Relaxed crystal structures

Co3GaPb2 (P6/mmm), relaxed in r2SCAN:
{"group": "P6/mmm", "cell": {"a": 5.151, "c": 4.79}, "sites": [["Co", "3f", 0.5, 0, 0], ["Ga", "1a", 0, 0, 0], ["Pb", "2d", "1/3", "2/3", 0.5]]}

Ni3GaSn2 (P6/mmm), relaxed in r2SCAN:
{"group": "P6/mmm", "cell": {"a": 5.095, "c": 4.305}, "sites": [["Ni", "3f", 0.5, 0, 0], ["Ga", "1a", 0, 0, 0], ["Sn", "2d", "1/3", "2/3", 0.5]]}

Co3GaSn2 (P6/mmm), relaxed in r2SCAN:
{"group": "P6/mmm", "cell": {"a": 5.097, "c": 4.343}, "sites": [["Co", "3f", 0.5, 0, 0], ["Ga", "1a", 0, 0, 0], ["Sn", "2d", "1/3", "2/3", 0.5]]}

Pd3InGa2 (P6/mmm), relaxed in r2SCAN:
{"group": "P6/mmm", "cell": {"a": 5.558, "c": 4.053}, "sites": [["Pd", "3f", 0.5, 0, 0], ["In", "1a", 0, 0, 0], ["Ga", "2d", "1/3", "2/3", 0.5]]}
